Relaxed structures from a DFT study of the gas-phase ligand exchange ScBr3 + AlH3 → ScHBr2 + AlH2Br

They can include metastable forms and fragments. Learned potentials proposed many of the starting structures.

A free molecule (2 Br, 1 H and 1 Sc atoms, singlet), relaxed in ωB97X-D3(BJ):
4
pbc="F F F"
Sc -0.085 0.008 0.03
Br 0.302 -1.643 -1.704
Br 1.549 1.471 1.065
H -1.765 0.164 0.609

An intermediate (1 Al, 3 Br, 3 H and 1 Sc atoms, singlet), relaxed in ωB97X-D3(BJ):
8
pbc="F F F"
Sc 0.906 -0.675 0.892
Br -1.591 -0.237 1.191
Br 1.491 -2.953 0.374
Br 2.36 0.649 2.283
Al -1.004 0.758 -1.002
H -1.66 -0.139 -2.117
H 0.599 0.274 -0.771
H -1.1 2.322 -0.85
